Relaxed structures from a DFT study of these cases:
- Hf in place of one Ir atom in the top plane of the stepped Ir(211) surface
- Hf in place of one Ir atom 0.7 Å below the stepped Ir(211) surface
- Hf in place of one Ir atom 2.2 Å below the stepped Ir(211) surface
- Hf in place of one Ir atom 4.6 Å below the stepped Ir(211) surface

They can include metastable forms, forms that only their symmetry keeps from distorting, and reference structures, such as a clean host or a free molecule. Many lattices were held, and may come from another functional. Learned potentials proposed many of the starting structures, and made any amorphous part.

A slab (1 Hf and 55 Ir atoms), relaxed in rev-vdW-DF2 with the first 16 atoms held:
56
Lattice="8.6346 0 0 -1.7269 8.4602 0 0 0 23.7" pbc="T T F"
Ir 4.317 1.762 5.5
Ir 6.044 3.878 5.5
Ir -0.864 5.993 5.5
Ir 0.864 8.108 5.5
Ir 6.908 1.41 6.288
Ir 0 3.525 6.288
Ir 1.727 5.64 6.288
Ir 3.454 7.755 6.288
Ir 0.864 1.058 7.076
Ir 2.59 3.173 7.076
Ir 4.317 5.288 7.076
Ir 6.044 7.403 7.076
Ir 3.454 0.705 7.865
Ir 5.181 2.82 7.865
Ir 6.908 4.935 7.865
Ir 0 7.05 7.865
Ir 6.058 0.333 8.625
Ir 7.79 2.451 8.625
Ir 0.884 4.568 8.625
Ir 2.612 6.688 8.625
Ir 1.738 2.106 9.436
Ir 3.467 4.22 9.43
Ir 5.188 6.339 9.437
Ir -1.714 8.45 9.43
Ir 4.327 1.754 10.208
Ir 6.047 3.873 10.196
Ir -0.859 5.99 10.196
Ir 0.874 8.099 10.207
Ir 6.922 1.411 10.957
Ir 0.009 3.518 10.981
Ir 1.729 5.626 10.957
Ir 3.459 7.751 10.991
Ir 0.863 1.051 11.798
Ir 2.596 3.174 11.798
Ir 4.317 5.291 11.794
Ir 6.041 7.402 11.793
Ir 5.176 2.824 12.539
Ir 6.923 4.922 12.516
Ir -0.005 7.053 12.539
Ir 3.456 0.702 12.561
Ir 7.78 2.451 13.305
Ir 0.881 4.577 13.305
Ir 6.053 0.323 13.384
Ir 2.621 6.696 13.384
Ir 1.738 2.106 14.213
Ir 3.451 4.255 14.198
Ir 5.199 6.33 14.199
Ir 6.883 8.457 14.199
Ir 6.025 3.885 14.846
Ir -0.875 6.009 14.846
Ir 4.298 1.762 14.86
Ir 0.86 8.127 14.86
Ir 6.873 1.528 15.591
Ir -0.065 3.578 15.576
Ir 1.604 5.651 15.591
Hf 3.513 7.706 15.759

A slab (1 Hf and 55 Ir atoms), relaxed in rev-vdW-DF2 with the first 16 atoms held:
56
Lattice="8.6346 0 0 -1.7269 8.4602 0 0 0 23.7" pbc="T T F"
Ir 4.317 1.762 5.5
Ir 6.044 3.878 5.5
Ir -0.864 5.993 5.5
Ir 0.864 8.108 5.5
Ir 6.908 1.41 6.288
Ir 0 3.525 6.288
Ir 1.727 5.64 6.288
Ir 3.454 7.755 6.288
Ir 0.864 1.058 7.076
Ir 2.59 3.173 7.076
Ir 4.317 5.288 7.076
Ir 6.044 7.403 7.076
Ir 3.454 0.705 7.865
Ir 5.181 2.82 7.865
Ir 6.908 4.935 7.865
Ir 0 7.05 7.865
Ir 6.06 0.34 8.629
Ir 7.791 2.446 8.624
Ir 0.886 4.564 8.629
Ir 2.615 6.682 8.624
Ir 1.742 2.103 9.433
Ir 3.469 4.217 9.433
Ir 5.189 6.339 9.425
Ir -1.719 8.453 9.425
Ir 4.323 1.757 10.22
Ir 6.06 3.878 10.183
Ir -0.86 5.989 10.201
Ir 0.866 8.092 10.183
Ir 6.908 1.401 10.987
Ir 0.002 3.516 10.982
Ir 1.735 5.639 10.982
Ir 3.462 7.756 10.987
Ir 0.866 1.052 11.787
Ir 2.601 3.164 11.804
Ir 4.323 5.287 11.787
Ir 6.063 7.387 11.775
Ir 6.902 4.931 12.524
Ir 0.002 7.056 12.524
Ir 3.462 0.718 12.598
Ir 5.169 2.809 12.598
Ir 7.763 2.443 13.338
Ir 0.887 4.563 13.325
Ir 2.612 6.71 13.337
Ir 6.068 0.333 13.353
Ir 1.71 2.118 14.162
Ir 3.448 4.245 14.163
Ir 5.217 6.319 14.167
Ir -1.694 8.43 14.168
Ir 6.111 3.898 14.878
Ir -0.861 5.99 14.877
Ir 0.856 8.039 14.878
Hf 4.298 1.778 15.104
Ir 6.899 1.446 15.613
Ir -0.027 3.579 15.595
Ir 1.669 5.656 15.595
Ir 3.416 7.757 15.613

A slab (1 Hf and 55 Ir atoms), relaxed in rev-vdW-DF2 with the first 16 atoms held:
56
Lattice="8.6346 0 0 -1.7269 8.4602 0 0 0 23.7" pbc="T T F"
Ir 4.317 1.762 5.5
Ir 6.044 3.878 5.5
Ir -0.864 5.993 5.5
Ir 0.864 8.108 5.5
Ir 6.908 1.41 6.288
Ir 0 3.525 6.288
Ir 1.727 5.64 6.288
Ir 3.454 7.755 6.288
Ir 0.864 1.058 7.076
Ir 2.59 3.173 7.076
Ir 4.317 5.288 7.076
Ir 6.044 7.403 7.076
Ir 3.454 0.705 7.865
Ir 5.181 2.82 7.865
Ir 6.908 4.935 7.865
Ir 0 7.05 7.865
Ir 6.063 0.337 8.63
Ir 7.796 2.457 8.601
Ir 0.884 4.566 8.632
Ir 2.606 6.675 8.601
Ir 1.737 2.101 9.438
Ir 3.469 4.223 9.438
Ir 5.197 6.337 9.433
Ir -1.715 8.446 9.433
Ir 4.334 1.749 10.214
Ir 6.051 3.87 10.209
Ir -0.835 5.969 10.191
Ir 0.872 8.103 10.21
Ir 6.924 1.413 10.973
Ir 0.01 3.516 10.99
Ir 1.737 5.631 10.99
Ir 3.453 7.738 10.973
Ir 0.832 1.051 11.792
Ir 2.596 3.168 11.798
Ir 4.317 5.319 11.792
Ir 6.057 7.391 11.801
Ir 6.902 4.938 12.544
Ir -0.005 7.054 12.544
Ir 3.439 0.71 12.55
Ir 5.172 2.832 12.55
Ir 7.803 2.454 13.349
Ir 0.89 4.56 13.338
Ir 2.61 6.668 13.349
Hf 6.05 0.347 13.401
Ir 1.738 2.09 14.195
Ir 3.48 4.224 14.195
Ir 5.209 6.291 14.221
Ir -1.669 8.443 14.222
Ir 4.309 1.769 14.927
Ir 6.059 3.829 14.885
Ir -0.859 5.988 14.852
Ir 0.913 8.102 14.886
Ir 6.871 1.456 15.637
Ir -0.034 3.579 15.586
Ir 1.667 5.662 15.586
Ir 3.401 7.782 15.637

A slab (1 Hf and 55 Ir atoms), relaxed in rev-vdW-DF2 with the first 16 atoms held:
56
Lattice="8.6346 0 0 -1.7269 8.4602 0 0 0 23.7" pbc="T T F"
Ir 4.317 1.762 5.5
Ir 6.044 3.878 5.5
Ir -0.864 5.993 5.5
Ir 0.864 8.108 5.5
Ir 6.908 1.41 6.288
Ir 0 3.525 6.288
Ir 1.727 5.64 6.288
Ir 3.454 7.755 6.288
Ir 0.864 1.058 7.076
Ir 2.59 3.173 7.076
Ir 4.317 5.288 7.076
Ir 6.044 7.403 7.076
Ir 3.454 0.705 7.865
Ir 5.181 2.82 7.865
Ir 6.908 4.935 7.865
Ir 0 7.05 7.865
Ir 6.062 0.338 8.625
Ir 7.789 2.453 8.625
Ir 0.878 4.566 8.63
Ir 2.609 6.686 8.63
Ir 1.729 2.134 9.436
Ir 3.471 4.216 9.432
Ir 5.162 6.339 9.436
Ir -1.72 8.454 9.445
Ir 4.321 1.754 10.214
Ir 6.052 3.875 10.214
Ir -0.876 5.99 10.21
Ir 0.863 8.12 10.21
Ir 6.914 1.404 11.002
Ir -0.009 3.495 10.997
Hf 1.724 5.642 11.004
Ir 3.481 7.769 10.997
Ir 0.87 1.051 11.815
Ir 2.601 3.156 11.817
Ir 4.334 5.28 11.817
Ir 6.051 7.396 11.815
Ir 3.457 0.673 12.568
Ir 5.179 2.821 12.552
Ir 6.938 4.937 12.568
Ir -0.013 7.06 12.577
Ir 6.073 0.329 13.356
Ir 7.8 2.443 13.356
Ir 0.894 4.557 13.379
Ir 2.621 6.672 13.38
Ir 1.744 2.098 14.226
Ir 3.464 4.221 14.223
Ir 5.2 6.331 14.225
Ir -1.725 8.457 14.262
Ir 4.316 1.762 14.873
Ir 6.043 3.877 14.872
Ir -0.857 5.987 14.904
Ir 0.869 8.101 14.904
Ir 6.842 1.462 15.613
Ir -0.088 3.54 15.627
Ir 1.669 5.685 15.618
Ir 3.42 7.837 15.627
